Relaxed structures: CuBi3O6

In CuBi3O6, every Cu atom was replaced by Ag or Au. Each began in the structure of CuBi3O6, and the atoms and the lattice relaxed within its symmetry.

CuBi3O6 (P2/m), relaxed in r2SCAN (VASP):
{"group": "P2/m", "cell": {"a": 3.966, "b": 5.572, "c": 6.768, "beta": 102.47}, "sites": [["Bi", "1a", 0, 0, 0], ["Bi", "2n", 0.3729, 0.5, 0.7262], ["Cu", "1c", 0, 0, 0.5], ["O", "2j", 0.5, 0.2642, 0], ["O", "4o", 0.0842, 0.2336, 0.3226]]}

CuBi3O6 (P2/m), relaxed in PBEsol (GPAW):
{"group": "P2/m", "cell": {"a": 3.935, "b": 5.556, "c": 6.732, "beta": 102.88}, "sites": [["Bi", "1a", 0, 0, 0], ["Bi", "2n", 0.372, 0.5, 0.7246], ["Cu", "1c", 0, 0, 0.5], ["O", "2j", 0.5, 0.2636, 0], ["O", "4o", 0.0937, 0.2358, 0.3241]]}

CuBi3O6 (P2/m), relaxed in PBEsol+U (SIESTA):
{"group": "P2/m", "cell": {"a": 3.968, "b": 5.573, "c": 6.704, "beta": 103.94}, "sites": [["Bi", "1a", 0, 0, 0], ["Bi", "2n", 0.3671, 0.5, 0.7182], ["Cu", "1c", 0, 0, 0.5], ["O", "2j", 0.5, 0.2588, 0], ["O", "4o", 0.1112, 0.2371, 0.3309]]}

AgBi3O6 (P2/m), relaxed in PBEsol+U (SIESTA):
{"group": "P2/m", "cell": {"a": 3.951, "b": 5.7, "c": 6.871, "beta": 103.41}, "sites": [["Ag", "1c", 0, 0, 0.5], ["Bi", "1a", 0, 0, 0], ["Bi", "2n", 0.373, 0.5, 0.7275], ["O", "2j", 0.5, 0.2611, 0], ["O", "4o", 0.1137, 0.247, 0.315]]}

AuBi3O6 (P2/m), relaxed in PBEsol (GPAW):
{"group": "P2/m", "cell": {"a": 3.945, "b": 5.658, "c": 6.979, "beta": 100.01}, "sites": [["Au", "1c", 0, 0, 0.5], ["Bi", "1a", 0, 0, 0], ["Bi", "2n", 0.3951, 0.5, 0.7382], ["O", "2j", 0.5, 0.2672, 0], ["O", "4o", 0.0742, 0.2442, 0.3004]]}

AuBi3O6 (P2/m), relaxed in PBEsol+U (SIESTA):
{"group": "P2/m", "cell": {"a": 3.969, "b": 5.687, "c": 6.897, "beta": 102.48}, "sites": [["Au", "1c", 0, 0, 0.5], ["Bi", "1a", 0, 0, 0], ["Bi", "2n", 0.3784, 0.5, 0.7291], ["O", "2j", 0.5, 0.2618, 0], ["O", "4o", 0.1039, 0.2457, 0.3109]]}

AgBi3O6 (P2/m), held on the lattice of CuBi3O6, relaxed in r2SCAN (VASP):
{"group": "P2/m", "cell": {"a": 3.966, "b": 5.572, "c": 6.768, "beta": 102.47}, "sites": [["Ag", "1c", 0, 0, 0.5], ["Bi", "1a", 0, 0, 0], ["Bi", "2n", 0.3779, 0.5, 0.7307], ["O", "2j", 0.5, 0.2628, 0], ["O", "4o", 0.1022, 0.2475, 0.31]]}

AgBi3O6 (P2/m), held on the lattice of CuBi3O6, relaxed in PBEsol (GPAW):
{"group": "P2/m", "cell": {"a": 3.935, "b": 5.556, "c": 6.732, "beta": 102.88}, "sites": [["Ag", "1c", 0, 0, 0.5], ["Bi", "1a", 0, 0, 0], ["Bi", "2n", 0.376, 0.5, 0.7286], ["O", "2j", 0.5, 0.2622, 0], ["O", "4o", 0.1086, 0.2477, 0.3125]]}

AgBi3O6 (P2/m), held on the lattice of CuBi3O6, relaxed in PBEsol+U (SIESTA):
{"group": "P2/m", "cell": {"a": 3.967, "b": 5.573, "c": 6.704, "beta": 103.93}, "sites": [["Ag", "1c", 0, 0, 0.5], ["Bi", "1a", 0, 0, 0], ["Bi", "2n", 0.3688, 0.5, 0.7228], ["O", "2j", 0.5, 0.2568, 0], ["O", "4o", 0.1264, 0.2511, 0.318]]}
